Relaxed surfaces of ScVP (Pnma)

Miller indices refer to the conventional cell with roughly a = 6.7 Å, b = 3.5 Å, c = 7.8 Å. A slab's termination, or an adsorbate's site, needn't be the most stable one. Unless it was free, the lattice is the bulk crystal's, which may come from another functional.

A (101) slab (12 P, 12 Sc and 12 V atoms), relaxed in r2SCAN:
36
Lattice="3.5117 0 0 0 10.2615 0 0 0 28.8571" pbc="T T F"
P 0.878 7.945 7.508
Sc 2.634 9.889 7.531
Sc 0.878 5.26 7.909
V 2.634 2.758 8.406
P 0.878 1.09 8.852
V 2.634 7.267 9.013
V 0.878 8.988 9.766
P 2.634 4.876 9.86
V 0.878 3.212 10.216
Sc 2.634 0.808 10.85
Sc 0.878 6.299 11.277
P 2.634 8.318 11.313
P 0.878 1.948 12.502
Sc 2.634 3.958 12.492
Sc 0.878 9.47 12.971
V 2.634 7.058 13.537
P 0.878 5.402 13.904
V 2.634 1.294 14.075
V 0.878 2.972 14.782
P 2.634 9.126 14.953
V 0.878 7.469 15.32
Sc 2.634 5.057 15.886
Sc 0.878 0.308 16.365
P 2.634 2.318 16.355
P 0.878 6.209 17.544
Sc 2.634 8.228 17.58
Sc 0.878 3.457 18.007
V 2.634 1.054 18.641
P 0.878 9.652 18.997
V 2.634 5.54 19.09
V 0.878 7.26 19.844
P 2.634 3.176 20.005
V 0.878 1.507 20.451
Sc 2.634 9.267 20.948
Sc 0.878 4.638 21.326
P 2.634 6.582 21.349

A (210) slab (20 P, 20 Sc and 20 V atoms), relaxed in r2SCAN:
60
Lattice="7.8439 0 0 0 9.6489 0 0 0 25.8263" pbc="T T F"
P 1.004 0.454 7.406
P 2.918 5.278 7.406
Sc 2.498 2.664 7.708
Sc 1.424 7.488 7.708
V 7.445 2.372 8.23
V 0.513 4.744 8.201
V 4.321 7.196 8.23
V 3.409 9.569 8.201
Sc 5.237 4.388 8.472
Sc 6.529 9.212 8.472
P 4.957 1.745 8.626
P 6.809 6.569 8.626
P 1.147 3.07 9.927
P 2.775 7.894 9.927
Sc 1.286 0.427 10.121
Sc 2.636 5.252 10.121
V 4.341 0.06 10.49
V 3.494 2.461 10.502
V 7.424 4.884 10.49
V 0.428 7.285 10.502
Sc 6.542 2.112 10.886
Sc 5.224 6.937 10.886
P 4.99 4.28 11.129
P 6.776 9.105 11.129
P 2.834 0.822 12.274
P 1.088 5.646 12.274
Sc 1.302 2.985 12.553
Sc 2.62 7.81 12.553
V 0.412 0.207 12.924
V 4.334 2.637 12.902
V 3.51 5.031 12.924
V 7.432 7.462 12.902
Sc 6.542 4.683 13.274
Sc 5.224 9.507 13.274
P 6.756 2.022 13.552
P 5.01 6.846 13.552
P 2.854 3.388 14.698
P 1.068 8.212 14.698
Sc 2.62 0.731 14.941
Sc 1.302 5.556 14.941
V 7.416 0.383 15.324
V 0.42 2.784 15.337
V 4.35 5.208 15.324
V 3.502 7.609 15.337
Sc 5.208 2.417 15.705
Sc 6.558 7.241 15.705
P 6.697 4.599 15.899
P 5.069 9.423 15.899
P 1.035 1.099 17.2
P 2.887 5.924 17.2
Sc 2.607 3.281 17.355
Sc 1.315 8.105 17.355
V 3.523 0.473 17.596
V 7.331 2.925 17.625
V 0.399 5.297 17.596
V 4.434 7.749 17.625
Sc 6.42 0.18 18.119
Sc 5.346 5.005 18.119
P 4.926 2.39 18.419
P 6.84 7.215 18.419

A (102) slab (16 P, 16 Sc and 16 V atoms, net moment 0.5 μB), relaxed in r2SCAN with the first 19 atoms held:
48
Lattice="3.5117 0 0 0 15.3824 0 0 0 27.9046" pbc="T T F"
Sc 2.634 10.097 11.676
V 2.634 1.508 12.166
Sc 2.634 13.626 12.211
P 2.634 3.926 12.808
P 0.878 11.725 12.872
P 2.634 7.658 13.001
P 0.878 0.073 13.065
V 0.878 2.492 13.707
Sc 0.878 5.757 13.662
Sc 0.878 9.285 14.197
V 2.634 11.625 14.562
V 0.878 13.449 14.685
Sc 2.634 0.406 15.05
V 2.634 7.199 15.54
Sc 2.634 3.934 15.585
P 0.878 2.034 16.246
P 2.634 9.618 16.182
P 0.878 5.765 16.439
P 2.634 13.349 16.375
Sc 0.878 13.356 7.45
V 2.634 0.211 7.886
V 0.878 2.123 7.971
Sc 2.634 4.356 8.326
V 2.634 11.158 8.76
Sc 2.634 7.973 8.927
P 2.634 13.582 9.449
P 0.878 6.014 9.497
P 2.634 1.981 9.688
P 0.878 9.734 9.717
Sc 0.878 0.058 10.261
V 0.878 12.164 10.323
Sc 0.878 3.605 10.812
V 2.634 5.927 11.168
V 0.878 7.752 11.284
Sc 0.878 11.432 17.009
V 0.878 8.203 17.067
Sc 0.878 14.972 17.568
V 2.634 1.894 17.916
V 0.878 3.761 18.045
Sc 2.634 6.118 18.59
V 2.634 12.917 18.885
Sc 2.634 9.618 19.167
P 0.878 7.765 19.465
P 2.634 15.358 19.563
P 2.634 3.621 19.694
P 0.878 11.556 19.706
Sc 0.878 1.795 20.32
V 0.878 13.941 20.445

A (001) slab (8 P, 8 Sc and 8 V atoms, net moment 4.1 μB), relaxed in r2SCAN:
24
Lattice="3.5117 0 0 0 6.6161 0 0 0 29.2494" pbc="T T F"
Sc 2.634 6.419 7.456
P 0.878 1.688 7.772
V 0.878 4.173 8.283
V 2.634 2.468 9.164
P 2.634 4.902 9.812
Sc 0.878 0.268 10.07
Sc 0.878 3.589 11.357
P 2.634 1.585 11.585
V 2.634 5.782 12.241
V 0.878 0.804 13.087
P 0.878 5.014 13.749
Sc 2.634 3.006 13.956
Sc 2.634 6.314 15.293
P 0.878 1.706 15.5
V 0.878 4.112 16.162
V 2.634 2.474 17.008
P 2.634 4.893 17.664
Sc 0.878 0.281 17.893
Sc 0.878 3.576 19.18
P 2.634 1.594 19.438
V 2.634 5.776 20.085
V 0.878 0.865 20.966
P 0.878 4.996 21.478
Sc 2.634 3.111 21.794
